Relaxed structures from a DFT study of the fcc Cu(111) / I4/mmm Al4Ca(100) junction

They can include metastable forms and reference structures, such as a clean host or a free molecule. Learned potentials proposed many of the starting structures, and made any amorphous part.

The stack (Al60Ca15Cu130), relaxed in r2SCAN under constraints:
205
Lattice="11.7939 0 0 4.8295 12.2729 0 0 0 33" pbc="T T F"
Cu 5.323 0.244 6.5
Cu 2.787 0.716 6.5
Cu 12.045 1.188 6.5
Cu 9.509 1.66 6.5
Cu 6.973 2.132 6.5
Cu 4.437 2.604 6.5
Cu 1.901 3.076 6.5
Cu 11.159 3.548 6.5
Cu 8.623 4.02 6.5
Cu 6.087 4.492 6.5
Cu 3.551 4.964 6.5
Cu 12.809 5.436 6.5
Cu 10.273 5.909 6.5
Cu 7.737 6.381 6.5
Cu 5.201 6.853 6.5
Cu 14.459 7.325 6.5
Cu 11.923 7.797 6.5
Cu 9.388 8.269 6.5
Cu 6.852 8.741 6.5
Cu 4.316 9.213 6.5
Cu 13.574 9.685 6.5
Cu 11.038 10.157 6.5
Cu 8.502 10.629 6.5
Cu 5.966 11.101 6.5
Cu 15.224 11.573 6.5
Cu 12.688 12.045 6.5
Cu 1.392 0.29 8.56
Cu 10.65 0.762 8.56
Cu 8.114 1.234 8.56
Cu 5.578 1.706 8.56
Cu 3.042 2.178 8.56
Cu 12.3 2.65 8.56
Cu 9.764 3.122 8.56
Cu 7.228 3.594 8.56
Cu 4.693 4.066 8.56
Cu 2.157 4.538 8.56
Cu 11.415 5.01 8.56
Cu 8.879 5.482 8.56
Cu 6.343 5.954 8.56
Cu 3.807 6.426 8.56
Cu 13.065 6.898 8.56
Cu 10.529 7.37 8.56
Cu 7.993 7.842 8.56
Cu 5.457 8.314 8.56
Cu 14.715 8.786 8.56
Cu 12.179 9.258 8.56
Cu 9.643 9.73 8.56
Cu 7.107 10.202 8.56
Cu 4.571 10.674 8.56
Cu 13.829 11.146 8.56
Cu 11.293 11.618 8.56
Cu 8.758 12.091 8.56
Cu 9.253 0.325 10.609
Cu 6.718 0.792 10.63
Cu 4.21 1.27 10.63
Cu 1.653 1.736 10.598
Cu 10.907 2.218 10.615
Cu 8.361 2.687 10.614
Cu 5.842 3.152 10.627
Cu 3.317 3.622 10.606
Cu 12.543 4.108 10.607
Cu 10.017 4.578 10.613
Cu 7.49 5.049 10.607
Cu 4.964 5.525 10.595
Cu 2.415 5.978 10.598
Cu 11.663 6.482 10.592
Cu 9.137 6.951 10.613
Cu 6.605 7.42 10.615
Cu 4.07 7.88 10.6
Cu 13.321 8.35 10.601
Cu 10.783 8.834 10.63
Cu 8.256 9.303 10.637
Cu 5.737 9.773 10.615
Cu 14.978 10.233 10.603
Cu 12.425 10.715 10.608
Cu 7.379 11.658 10.618
Cu 4.84 12.129 10.617
Cu 9.903 11.189 10.658
Cu 1.892 3.2 12.605
Cu 3.596 5.091 12.63
Cu 12.76 5.605 12.621
Cu 7.748 6.513 12.646
Cu 14.461 7.418 12.623
Cu 4.369 9.343 12.637
Cu 13.551 9.821 12.628
Cu 15.235 11.682 12.634
Cu 2.812 0.859 12.653
Cu 12.054 1.333 12.665
Cu 9.499 1.794 12.652
Cu 6.962 2.227 12.705
Cu 4.453 2.738 12.724
Cu 11.14 3.695 12.699
Cu 8.624 4.144 12.678
Cu 6.087 4.615 12.656
Cu 10.288 6.061 12.655
Cu 5.196 6.996 12.666
Cu 11.94 7.952 12.684
Cu 9.394 8.419 12.711
Cu 6.859 8.864 12.727
Cu 11.046 10.286 12.734
Cu 8.49 10.764 12.728
Cu 5.995 11.234 12.691
Cu 12.69 12.159 12.687
Cu 5.331 0.373 12.772
Cu 2.123 4.697 14.497
Cu 14.742 8.896 14.514
Cu 10.669 0.843 14.64
Cu 1.42 0.434 14.706
Cu 2.953 2.396 14.715
Cu 7.182 3.65 14.707
Cu 8.974 5.607 14.694
Cu 6.329 6.087 14.653
Cu 10.594 7.542 14.732
Cu 4.608 10.777 14.749
Cu 13.935 11.205 14.721
Cu 3.873 0.002 14.793
Cu 8.174 1.278 14.751
Cu 12.275 2.799 14.772
Cu 9.761 3.183 14.787
Cu 4.612 4.259 14.821
Cu 11.454 5.158 14.81
Cu 3.756 6.567 14.778
Cu 13.106 7.035 14.786
Cu 8.037 7.933 14.76
Cu 5.432 8.4 14.848
Cu 9.653 9.918 14.804
Cu 11.354 11.762 14.842
Cu 5.502 1.841 14.907
Cu 12.262 9.399 14.859
Cu 7.08 10.305 14.858
Al 7.537 5.233 16.568
Al 8.163 2.56 16.824
Al 9.333 7.137 16.821
Al 3.49 1.505 16.886
Al 5.6 3.359 16.905
Al 10.229 4.375 16.856
Al 5.043 6.135 16.861
Al 11.944 7.819 16.871
Al 6.893 8.703 16.853
Al 11.055 10.389 16.884
Al 8.447 11 16.867
Al 13.256 12.074 16.88
Ca 11.87 0.847 17.19
Ca 13.647 4.887 17.165
Ca 15.134 8.922 17.178
Al 10.871 6.071 18.959
Al 12.559 9.989 19.045
Al 5.504 10.471 18.959
Al 14.818 11.42 19.036
Ca 6.018 0.762 19.065
Al 9.333 1.742 19.095
Al 2.085 2.422 19.063
Al 11.455 3.412 19.089
Al 7.547 12.128 19.12
Al 4.31 3.836 19.158
Al 3.736 6.433 19.176
Al 13.166 7.371 19.167
Al 5.92 7.863 19.167
Ca 9.213 9.03 19.328
Ca 7.662 4.796 19.444
Al 13.454 12.02 21.239
Ca 11.926 0.775 21.301
Al 3.448 1.781 21.254
Al 8.017 2.308 21.312
Al 5.648 3.208 21.332
Al 10.168 3.86 21.332
Ca 13.514 4.865 21.331
Al 5.122 5.818 21.325
Al 9.658 6.468 21.292
Al 7.282 7.353 21.343
Al 11.792 8.006 21.302
Ca 15.161 8.978 21.31
Al 6.688 9.95 21.285
Al 11.256 10.593 21.288
Al 8.87 11.477 21.311
Ca 6.032 0.772 23.476
Al 9.38 1.744 23.476
Al 2.124 2.391 23.476
Al 11.55 3.245 23.476
Al 4.294 3.892 23.476
Ca 7.642 4.863 23.476
Al 10.99 5.835 23.476
Al 3.734 6.482 23.476
Al 13.16 7.336 23.476
Al 5.904 7.983 23.476
Ca 9.252 8.954 23.476
Al 12.6 9.926 23.476
Al 5.344 10.573 23.476
Al 14.77 11.427 23.476
Al 7.514 12.074 23.476
Ca 11.929 0.772 25.641
Al 3.483 1.744 25.641
Al 8.021 2.391 25.641
Al 5.653 3.245 25.641
Al 10.191 3.892 25.641
Ca 13.539 4.863 25.641
Al 5.093 5.835 25.641
Al 9.631 6.482 25.641
Al 7.263 7.336 25.641
Al 11.801 7.983 25.641
Ca 15.149 8.954 25.641
Al 6.703 9.926 25.641
Al 11.241 10.573 25.641
Al 8.873 11.427 25.641
Al 13.411 12.074 25.641

The stack (Al60Ca15Cu129), relaxed in r2SCAN under constraints:
204
Lattice="11.7939 0 0 4.8295 12.2729 0 0 0 33" pbc="T T F"
Cu 5.323 0.244 6.5
Cu 2.787 0.716 6.5
Cu 12.045 1.188 6.5
Cu 9.509 1.66 6.5
Cu 6.973 2.132 6.5
Cu 4.437 2.604 6.5
Cu 1.901 3.076 6.5
Cu 11.159 3.548 6.5
Cu 8.623 4.02 6.5
Cu 6.087 4.492 6.5
Cu 3.551 4.964 6.5
Cu 12.809 5.436 6.5
Cu 10.273 5.909 6.5
Cu 7.737 6.381 6.5
Cu 5.201 6.853 6.5
Cu 14.459 7.325 6.5
Cu 11.923 7.797 6.5
Cu 9.388 8.269 6.5
Cu 6.852 8.741 6.5
Cu 4.316 9.213 6.5
Cu 13.574 9.685 6.5
Cu 11.038 10.157 6.5
Cu 8.502 10.629 6.5
Cu 5.966 11.101 6.5
Cu 15.224 11.573 6.5
Cu 12.688 12.045 6.5
Cu 1.392 0.29 8.56
Cu 10.65 0.762 8.56
Cu 8.114 1.234 8.56
Cu 5.578 1.706 8.56
Cu 3.042 2.178 8.56
Cu 12.3 2.65 8.56
Cu 9.764 3.122 8.56
Cu 7.228 3.594 8.56
Cu 4.693 4.066 8.56
Cu 2.157 4.538 8.56
Cu 11.415 5.01 8.56
Cu 8.879 5.482 8.56
Cu 6.343 5.954 8.56
Cu 3.807 6.426 8.56
Cu 13.065 6.898 8.56
Cu 10.529 7.37 8.56
Cu 7.993 7.842 8.56
Cu 5.457 8.314 8.56
Cu 14.715 8.786 8.56
Cu 12.179 9.258 8.56
Cu 9.643 9.73 8.56
Cu 7.107 10.202 8.56
Cu 4.571 10.674 8.56
Cu 13.829 11.146 8.56
Cu 11.293 11.618 8.56
Cu 8.758 12.091 8.56
Cu 9.282 0.317 10.615
Cu 6.734 0.803 10.598
Cu 4.186 1.287 10.596
Cu 1.655 1.747 10.616
Cu 10.926 2.202 10.606
Cu 8.39 2.68 10.613
Cu 5.837 3.166 10.612
Cu 3.3 3.642 10.618
Cu 12.569 4.105 10.593
Cu 10.021 4.569 10.617
Cu 7.481 5.046 10.631
Cu 4.952 5.519 10.631
Cu 2.415 6.01 10.607
Cu 11.657 6.462 10.588
Cu 9.12 6.935 10.617
Cu 6.593 7.402 10.644
Cu 4.073 7.872 10.641
Cu 13.336 8.356 10.602
Cu 10.777 8.83 10.597
Cu 8.236 9.306 10.609
Cu 5.719 9.757 10.635
Cu 14.99 10.238 10.614
Cu 12.44 10.71 10.599
Cu 9.888 11.194 10.604
Cu 7.359 11.654 10.626
Cu 4.849 12.111 10.626
Cu 5.344 0.42 12.63
Cu 6.99 2.289 12.644
Cu 11.196 3.66 12.633
Cu 12.788 5.578 12.628
Cu 11.936 7.924 12.591
Cu 9.367 8.424 12.642
Cu 13.604 9.834 12.649
Cu 11.026 10.316 12.631
Cu 12.715 12.173 12.634
Cu 2.822 0.863 12.659
Cu 12.08 1.276 12.685
Cu 9.56 1.769 12.67
Cu 4.414 2.756 12.677
Cu 1.916 3.189 12.685
Cu 8.613 4.15 12.68
Cu 6.088 4.625 12.727
Cu 3.508 5.125 12.67
Cu 10.254 6.023 12.659
Cu 7.728 6.509 12.726
Cu 5.179 6.953 12.741
Cu 14.453 7.467 12.718
Cu 6.88 8.867 12.715
Cu 4.306 9.341 12.707
Cu 8.503 10.77 12.698
Cu 5.989 11.181 12.736
Cu 15.26 11.693 12.708
Cu 8.145 1.368 14.645
Cu 10.539 7.511 14.589
Cu 12.185 9.387 14.583
Cu 1.541 0.347 14.686
Cu 5.626 1.946 14.673
Cu 12.291 2.687 14.688
Cu 9.783 3.243 14.654
Cu 4.57 4.277 14.678
Cu 2.044 4.683 14.672
Cu 11.383 5.098 14.713
Cu 12.951 7.04 14.744
Cu 5.472 8.445 14.686
Cu 11.344 11.799 14.699
Cu 8.888 12.239 14.671
Cu 8.908 5.577 14.789
Cu 8.115 7.95 14.828
Cu 14.617 8.944 14.825
Cu 9.766 9.859 14.752
Cu 4.606 10.77 14.841
Cu 13.83 11.307 14.769
Cu 10.679 0.863 14.856
Cu 7.252 3.748 14.86
Cu 6.338 6.111 14.852
Cu 3.718 6.617 14.93
Cu 7.223 10.273 14.934
Al 5.453 0.696 16.71
Al 5.469 3.423 16.746
Al 12.458 3.934 16.721
Al 0.644 1.204 16.754
Al 3.213 4.865 16.772
Al 6.594 7.815 16.777
Al 4.342 9.081 16.774
Al 7.733 12.035 16.772
Al 7.487 5.268 16.905
Al 13.994 7.455 16.919
Al 8.737 9.44 16.928
Al 15.247 11.629 16.894
Ca 8.949 2.315 17.229
Ca 10.568 6.501 17.192
Ca 12.168 10.402 17.184
Al 13.346 5.436 18.891
Al 9.394 11.47 18.892
Al 6.791 0.735 19.029
Ca 3.054 2.314 19.019
Al 11.115 3.897 19.035
Al 7.979 7.427 19.026
Al 14.758 9.478 19.021
Ca 4.749 6.433 19.107
Al 12.564 7.972 19.114
Al 10.175 8.934 19.116
Ca 6.19 10.47 19.104
Al 11.387 1.221 19.166
Al 6.518 3.412 19.164
Al 8.75 4.869 19.168
Al 13.986 12.035 19.162
Al 2.684 4.832 21.204
Al 7.211 5.4 21.231
Al 13.952 7.416 21.248
Al 6.64 7.981 21.238
Al 4.299 8.921 21.236
Al 8.782 9.483 21.248
Al 15.521 11.502 21.229
Al 8.256 12.067 21.204
Al 1.083 0.705 21.256
Al 5.561 1.339 21.255
Ca 8.951 2.313 21.262
Al 12.344 3.285 21.258
Al 5.027 3.919 21.255
Ca 10.611 6.407 21.297
Ca 12.125 10.496 21.295
Al 6.964 0.694 23.41
Al 11.501 1.341 23.41
Ca 3.055 2.313 23.41
Al 6.403 3.284 23.41
Al 10.941 3.932 23.41
Al 8.574 4.785 23.41
Al 13.111 5.432 23.41
Ca 4.665 6.404 23.41
Al 8.013 7.375 23.41
Al 12.551 8.022 23.41
Al 10.183 8.876 23.41
Al 14.721 9.523 23.41
Ca 6.275 10.495 23.41
Al 9.623 11.466 23.41
Al 14.161 12.113 23.41
Al 1.067 0.694 25.575
Al 5.604 1.341 25.575
Ca 8.952 2.313 25.575
Al 12.3 3.284 25.575
Al 5.044 3.932 25.575
Al 2.677 4.785 25.575
Al 7.214 5.432 25.575
Ca 10.562 6.404 25.575
Al 13.91 7.375 25.575
Al 6.654 8.022 25.575
Al 4.286 8.876 25.575
Al 8.824 9.523 25.575
Ca 12.172 10.495 25.575
Al 15.52 11.466 25.575
Al 8.264 12.113 25.575

The stack (Al60Ca15Cu128), relaxed in r2SCAN under constraints:
203
Lattice="11.7939 0 0 4.8295 12.2729 0 0 0 33" pbc="T T F"
Cu 5.323 0.244 6.5
Cu 2.787 0.716 6.5
Cu 12.045 1.188 6.5
Cu 9.509 1.66 6.5
Cu 6.973 2.132 6.5
Cu 4.437 2.604 6.5
Cu 1.901 3.076 6.5
Cu 11.159 3.548 6.5
Cu 8.623 4.02 6.5
Cu 6.087 4.492 6.5
Cu 3.551 4.964 6.5
Cu 12.809 5.436 6.5
Cu 10.273 5.909 6.5
Cu 7.737 6.381 6.5
Cu 5.201 6.853 6.5
Cu 14.459 7.325 6.5
Cu 11.923 7.797 6.5
Cu 9.388 8.269 6.5
Cu 6.852 8.741 6.5
Cu 4.316 9.213 6.5
Cu 13.574 9.685 6.5
Cu 11.038 10.157 6.5
Cu 8.502 10.629 6.5
Cu 5.966 11.101 6.5
Cu 15.224 11.573 6.5
Cu 12.688 12.045 6.5
Cu 1.392 0.29 8.56
Cu 10.65 0.762 8.56
Cu 8.114 1.234 8.56
Cu 5.578 1.706 8.56
Cu 3.042 2.178 8.56
Cu 12.3 2.65 8.56
Cu 9.764 3.122 8.56
Cu 7.228 3.594 8.56
Cu 4.693 4.066 8.56
Cu 2.157 4.538 8.56
Cu 11.415 5.01 8.56
Cu 8.879 5.482 8.56
Cu 6.343 5.954 8.56
Cu 3.807 6.426 8.56
Cu 13.065 6.898 8.56
Cu 10.529 7.37 8.56
Cu 7.993 7.842 8.56
Cu 5.457 8.314 8.56
Cu 14.715 8.786 8.56
Cu 12.179 9.258 8.56
Cu 9.643 9.73 8.56
Cu 7.107 10.202 8.56
Cu 4.571 10.674 8.56
Cu 13.829 11.146 8.56
Cu 11.293 11.618 8.56
Cu 8.758 12.091 8.56
Cu 9.272 0.329 10.603
Cu 6.713 0.792 10.603
Cu 4.155 1.283 10.597
Cu 1.639 1.75 10.633
Cu 10.9 2.228 10.62
Cu 8.363 2.688 10.632
Cu 5.828 3.151 10.607
Cu 3.292 3.638 10.612
Cu 12.555 4.104 10.622
Cu 10.009 4.571 10.633
Cu 7.511 5.027 10.634
Cu 4.968 5.514 10.603
Cu 2.433 5.996 10.629
Cu 11.682 6.458 10.595
Cu 9.146 6.942 10.602
Cu 6.62 7.402 10.603
Cu 4.083 7.878 10.619
Cu 13.358 8.347 10.615
Cu 10.787 8.818 10.591
Cu 8.256 9.31 10.604
Cu 5.711 9.777 10.611
Cu 14.983 10.242 10.627
Cu 12.448 10.7 10.6
Cu 9.889 11.19 10.601
Cu 7.356 11.661 10.626
Cu 4.824 12.141 10.623
Cu 5.247 0.406 12.616
Cu 10.292 6.036 12.642
Cu 11.961 7.937 12.607
Cu 6.87 8.876 12.63
Cu 11.012 10.266 12.604
Cu 12.715 12.165 12.61
Cu 2.767 0.859 12.708
Cu 11.992 1.357 12.694
Cu 9.502 1.777 12.682
Cu 6.947 2.253 12.672
Cu 4.425 2.743 12.676
Cu 1.918 3.228 12.697
Cu 11.14 3.69 12.705
Cu 6.128 4.573 12.665
Cu 3.613 5.095 12.671
Cu 12.837 5.58 12.658
Cu 7.798 6.472 12.655
Cu 5.257 6.951 12.655
Cu 14.527 7.455 12.729
Cu 9.371 8.423 12.657
Cu 4.325 9.338 12.692
Cu 13.595 9.817 12.703
Cu 8.489 10.784 12.707
Cu 5.935 11.258 12.682
Cu 15.222 11.719 12.712
Cu 8.621 4.085 12.836
Cu 11.233 11.756 14.477
Cu 10.561 7.552 14.603
Cu 1.285 0.485 14.684
Cu 8.029 1.349 14.656
Cu 5.592 1.786 14.723
Cu 12.397 2.915 14.742
Cu 2.273 4.751 14.71
Cu 11.498 5.228 14.716
Cu 6.544 5.912 14.657
Cu 13.072 7.131 14.695
Cu 7.994 7.924 14.716
Cu 5.519 8.35 14.664
Cu 12.079 9.462 14.695
Cu 7.014 10.332 14.713
Cu 4.52 10.809 14.749
Cu 3.06 2.33 14.798
Cu 4.823 4.126 14.757
Cu 9.049 5.537 14.796
Cu 3.952 6.54 14.809
Cu 14.71 8.922 14.839
Cu 9.582 9.866 14.839
Cu 13.751 11.303 14.785
Cu 9.922 2.93 14.873
Cu 8.727 12.217 14.899
Al 9.262 0.761 16.637
Al 11.69 1.569 16.601
Ca 7.49 3.634 16.652
Al 13.07 5.803 16.726
Al 5.588 9.573 16.725
Al 2.399 0.875 16.793
Al 4.531 2.448 16.836
Al 10.86 4.209 16.784
Al 3.79 5.039 16.784
Al 5.921 6.84 16.766
Al 12.843 8.545 16.801
Al 14.9 10.444 16.814
Al 8.098 10.585 16.85
Ca 11.14 11.631 17.149
Ca 9.487 7.518 17.175
Al 10.437 2.409 18.88
Al 7.317 5.987 18.945
Al 6.846 8.636 18.912
Al 3.68 0.346 19.031
Al 8.201 1.034 19.038
Al 5.838 1.896 19.047
Ca 1.879 3.419 18.962
Al 5.152 4.469 18.976
Al 9.676 4.972 19.005
Al 11.937 6.46 19.025
Ca 3.487 7.612 18.963
Al 11.496 9.091 19.057
Al 9.139 10.009 19.141
Al 13.607 10.682 19.089
Ca 5.152 11.702 19.083
Al 11.131 4.449 21.141
Al 9.571 0.363 21.18
Al 2.287 0.998 21.185
Al 11.716 1.882 21.157
Al 4.439 2.496 21.176
Ca 7.77 3.482 21.214
Al 3.873 5.072 21.183
Al 13.313 5.933 21.18
Al 6.036 6.562 21.166
Ca 9.406 7.515 21.202
Al 12.836 8.534 21.215
Al 5.539 9.155 21.151
Al 14.984 10.051 21.216
Al 7.671 10.691 21.19
Ca 11.062 11.662 21.21
Al 3.648 0.344 23.349
Al 8.186 0.991 23.349
Al 5.818 1.845 23.349
Al 10.356 2.492 23.349
Ca 1.91 3.463 23.349
Al 5.258 4.435 23.349
Al 9.796 5.082 23.349
Al 7.428 5.936 23.349
Al 11.966 6.583 23.349
Ca 3.52 7.554 23.349
Al 6.868 8.526 23.349
Al 11.406 9.173 23.349
Al 9.038 10.027 23.349
Al 13.576 10.674 23.349
Ca 5.13 11.645 23.349
Al 9.545 0.344 25.513
Al 2.289 0.991 25.513
Al 11.715 1.845 25.513
Al 4.459 2.492 25.513
Ca 7.807 3.463 25.513
Al 11.155 4.435 25.513
Al 3.899 5.082 25.513
Al 13.325 5.936 25.513
Al 6.069 6.583 25.513
Ca 9.417 7.554 25.513
Al 12.765 8.526 25.513
Al 5.509 9.173 25.513
Al 14.935 10.027 25.513
Al 7.679 10.674 25.513
Ca 11.027 11.645 25.513

The stack (Al64Ca16Cu130), relaxed in r2SCAN under constraints:
210
Lattice="11.7939 0 0 4.8295 12.2729 0 0 0 33" pbc="T T F"
Cu 5.323 0.244 6.5
Cu 2.787 0.716 6.5
Cu 12.045 1.188 6.5
Cu 9.509 1.66 6.5
Cu 6.973 2.132 6.5
Cu 4.437 2.604 6.5
Cu 1.901 3.076 6.5
Cu 11.159 3.548 6.5
Cu 8.623 4.02 6.5
Cu 6.087 4.492 6.5
Cu 3.551 4.964 6.5
Cu 12.809 5.436 6.5
Cu 10.273 5.909 6.5
Cu 7.737 6.381 6.5
Cu 5.201 6.853 6.5
Cu 14.459 7.325 6.5
Cu 11.923 7.797 6.5
Cu 9.388 8.269 6.5
Cu 6.852 8.741 6.5
Cu 4.316 9.213 6.5
Cu 13.574 9.685 6.5
Cu 11.038 10.157 6.5
Cu 8.502 10.629 6.5
Cu 5.966 11.101 6.5
Cu 15.224 11.573 6.5
Cu 12.688 12.045 6.5
Cu 1.392 0.29 8.56
Cu 10.65 0.762 8.56
Cu 8.114 1.234 8.56
Cu 5.578 1.706 8.56
Cu 3.042 2.178 8.56
Cu 12.3 2.65 8.56
Cu 9.764 3.122 8.56
Cu 7.228 3.594 8.56
Cu 4.693 4.066 8.56
Cu 2.157 4.538 8.56
Cu 11.415 5.01 8.56
Cu 8.879 5.482 8.56
Cu 6.343 5.954 8.56
Cu 3.807 6.426 8.56
Cu 13.065 6.898 8.56
Cu 10.529 7.37 8.56
Cu 7.993 7.842 8.56
Cu 5.457 8.314 8.56
Cu 14.715 8.786 8.56
Cu 12.179 9.258 8.56
Cu 9.643 9.73 8.56
Cu 7.107 10.202 8.56
Cu 4.571 10.674 8.56
Cu 13.829 11.146 8.56
Cu 11.293 11.618 8.56
Cu 8.758 12.091 8.56
Cu 9.251 0.34 10.618
Cu 6.71 0.805 10.616
Cu 4.187 1.259 10.601
Cu 1.636 1.733 10.627
Cu 10.913 2.228 10.637
Cu 8.38 2.693 10.631
Cu 5.863 3.169 10.578
Cu 3.295 3.628 10.604
Cu 12.545 4.104 10.616
Cu 10.03 4.571 10.638
Cu 7.519 5.058 10.617
Cu 4.968 5.523 10.603
Cu 2.418 5.992 10.607
Cu 11.674 6.459 10.617
Cu 9.154 6.937 10.605
Cu 6.619 7.417 10.605
Cu 4.071 7.888 10.609
Cu 13.326 8.346 10.617
Cu 10.81 8.824 10.611
Cu 8.255 9.308 10.589
Cu 5.698 9.783 10.604
Cu 14.96 10.252 10.623
Cu 12.437 10.71 10.611
Cu 9.906 11.181 10.623
Cu 7.351 11.66 10.598
Cu 4.805 12.146 10.628
Cu 4.517 2.728 12.573
Cu 1.868 3.195 12.648
Cu 6.164 4.645 12.642
Cu 3.592 5.092 12.635
Cu 5.242 7.006 12.648
Cu 9.389 8.418 12.608
Cu 6.84 8.933 12.625
Cu 8.459 10.79 12.649
Cu 12.662 12.155 12.644
Cu 5.315 0.355 12.714
Cu 2.788 0.829 12.661
Cu 9.537 1.811 12.687
Cu 6.98 2.261 12.668
Cu 8.647 4.14 12.735
Cu 12.827 5.554 12.67
Cu 10.27 6.025 12.696
Cu 7.775 6.535 12.68
Cu 14.497 7.451 12.66
Cu 11.932 7.88 12.693
Cu 4.303 9.379 12.673
Cu 13.553 9.787 12.681
Cu 11.044 10.278 12.682
Cu 5.934 11.28 12.668
Cu 15.183 11.732 12.71
Cu 12.006 1.348 12.75
Cu 11.164 3.701 12.768
Cu 3.172 2.326 14.516
Cu 8.168 1.288 14.618
Cu 4.836 4.136 14.6
Cu 7.924 8.107 14.634
Cu 9.555 9.919 14.62
Cu 2.258 4.603 14.657
Cu 6.38 6.121 14.728
Cu 3.925 6.572 14.724
Cu 13.219 6.97 14.729
Cu 10.363 7.521 14.704
Cu 5.501 8.509 14.702
Cu 14.748 8.897 14.733
Cu 4.563 10.907 14.738
Cu 13.709 11.192 14.731
Cu 1.41 0.582 14.779
Cu 5.664 1.77 14.786
Cu 7.294 3.609 14.817
Cu 11.426 5.244 14.838
Cu 8.855 5.545 14.821
Cu 12.067 9.28 14.754
Cu 7.052 10.514 14.789
Cu 11.289 11.696 14.845
Cu 10.642 0.922 14.913
Cu 9.8 3.225 14.898
Cu 8.755 12.259 14.853
Cu 12.3 2.904 14.96
Al 3.775 4.942 16.569
Al 11.767 7.234 16.642
Al 8.787 7.224 16.673
Al 4.392 9.427 16.689
Al 7.238 5.031 16.783
Al 7.079 9.152 16.82
Al 13.385 9.537 16.767
Al 14.832 11.678 16.789
Al 5.272 0.51 16.9
Al 5.531 3.121 16.865
Al 12.939 4.896 16.864
Al 5.486 7.011 16.978
Al 14.583 7.242 17.009
Al 5.524 11.919 17.035
Ca 2.567 2.269 17.111
Al 11.201 2.032 17.153
Al 7.954 11.519 17.195
Ca 10.455 9.753 17.265
Ca 8.02 1.408 17.427
Ca 10.011 4.806 17.564
Al 13.256 10.866 19.117
Al 7.462 3.716 19.249
Al 7.01 6.337 19.227
Al 10.66 0.112 19.308
Al 5.32 2.077 19.323
Al 12.267 3.849 19.338
Al 11.741 6.593 19.293
Al 9.324 7.599 19.299
Al 13.765 8.249 19.38
Al 10.854 11.832 19.353
Al 9.894 2.624 19.506
Al 8.625 10.21 19.527
Ca 3.688 5.16 19.59
Ca 5.287 9.201 19.623
Ca 2.045 0.858 19.855
Al 7.888 8.159 21.507
Al 14.45 10.179 21.456
Ca 7.951 1.024 21.597
Al 11.335 1.987 21.599
Al 4.08 2.589 21.591
Al 1.718 3.495 21.609
Al 6.235 4.127 21.558
Ca 9.635 5.145 21.581
Al 12.975 6.098 21.584
Al 5.693 6.707 21.573
Al 3.327 7.621 21.599
Ca 11.212 9.192 21.552
Al 4.852 11.635 21.589
Al 9.459 12.241 21.581
Al 7.25 10.73 21.665
Al 10.533 0.043 23.754
Ca 2.087 1.015 23.754
Al 5.435 1.986 23.754
Al 9.973 2.633 23.754
Al 7.605 3.487 23.754
Al 12.143 4.134 23.754
Ca 3.697 5.106 23.754
Al 7.045 6.077 23.754
Al 11.582 6.724 23.754
Al 9.215 7.578 23.754
Al 13.753 8.225 23.754
Ca 5.307 9.197 23.754
Al 8.655 10.168 23.754
Al 13.192 10.815 23.754
Al 10.825 11.669 23.754
Al 4.636 0.043 25.919
Ca 7.984 1.015 25.919
Al 11.332 1.986 25.919
Al 4.076 2.633 25.919
Al 1.708 3.487 25.919
Al 6.246 4.134 25.919
Ca 9.594 5.106 25.919
Al 12.942 6.077 25.919
Al 5.686 6.724 25.919
Al 3.318 7.578 25.919
Al 7.856 8.225 25.919
Ca 11.204 9.197 25.919
Al 14.552 10.168 25.919
Al 7.295 10.815 25.919
Al 4.928 11.669 25.919
